Relaxed crystal structures

C3H3O3N7 (P-1), relaxed in r2SCAN+rVV10:
{"group": "P-1", "cell": {"a": 5.087, "b": 7.568, "c": 9.216, "alpha": 99.1, "beta": 96.38, "gamma": 105.51}, "sites": [["C", "2i", 0.0511, 0.2578, 0.1832], ["C", "2i", 0.1244, 0.8, 0.0422], ["C", "2i", 0.3284, 0.8491, 0.1806], ["H", "2i", 0.2448, 0.9057, 0.2756], ["H", "2i", 0.4559, 0.2631, 0.1289], ["H", "2i", 0.4798, 0.0526, 0.8325], ["O", "2i", 0.2493, 0.1342, 0.6337], ["O", "2i", 0.311, 0.4339, 0.6873], ["O", "2i", 0.3856, 0.6771, 0.204], ["N", "2i", 0.0894, 0.7225, 0.5972], ["N", "2i", 0.1103, 0.2875, 0.3361], ["N", "2i", 0.1377, 0.2099, 0.9546], ["N", "2i", 0.1898, 0.7706, 0.9027], ["N", "2i", 0.2481, 0.2472, 0.1001], ["N", "2i", 0.2478, 0.7276, 0.5207], ["N", "2i", 0.3699, 0.2919, 0.697]]}
